Relaxed crystal structures

Yb3AuIn3Ge2 (P-62m), relaxed in r2SCAN:
{"group": "P-62m", "cell": {"a": 7.343, "c": 4.396}, "sites": [["Yb", "3f", 0.4174, 0, 0], ["Au", "1a", 0, 0, 0], ["In", "3g", 0.7503, 0, 0.5], ["Ge", "2d", "1/3", "2/3", 0.5]]}

YbPdZn (P-62m), relaxed in r2SCAN:
{"group": "P-62m", "cell": {"a": 7.139, "c": 3.924}, "sites": [["Yb", "3f", 0.4094, 0, 0], ["Pd", "1a", 0, 0, 0], ["Zn", "3g", 0.7524, 0, 0.5], ["Pd", "2d", "1/3", "2/3", 0.5]]}

YbHgSn (P-62m), relaxed in r2SCAN:
{"group": "P-62m", "cell": {"a": 7.718, "c": 4.506}, "sites": [["Yb", "3f", 0.4171, 0, 0], ["Sn", "1a", 0, 0, 0], ["Hg", "3g", 0.7397, 0, 0.5], ["Sn", "2d", "1/3", "2/3", 0.5]]}

YbAuTl (P-62m), relaxed in r2SCAN:
{"group": "P-62m", "cell": {"a": 7.948, "c": 3.92}, "sites": [["Yb", "3f", 0.4001, 0, 0], ["Au", "1a", 0, 0, 0], ["Tl", "3g", 0.7312, 0, 0.5], ["Au", "2d", "1/3", "2/3", 0.5]]}

YbAuHg (P-62m), relaxed in r2SCAN:
{"group": "P-62m", "cell": {"a": 7.879, "c": 3.825}, "sites": [["Yb", "3f", 0.3932, 0, 0], ["Au", "1a", 0, 0, 0], ["Hg", "3g", 0.7251, 0, 0.5], ["Au", "2d", "1/3", "2/3", 0.5]]}

Yb3AuHg2Cd3 (P-62m), relaxed in r2SCAN:
{"group": "P-62m", "cell": {"a": 7.76, "c": 4.156}, "sites": [["Yb", "3f", 0.3994, 0, 0], ["Au", "1a", 0, 0, 0], ["Cd", "3g", 0.7495, 0, 0.5], ["Hg", "2d", "1/3", "2/3", 0.5]]}
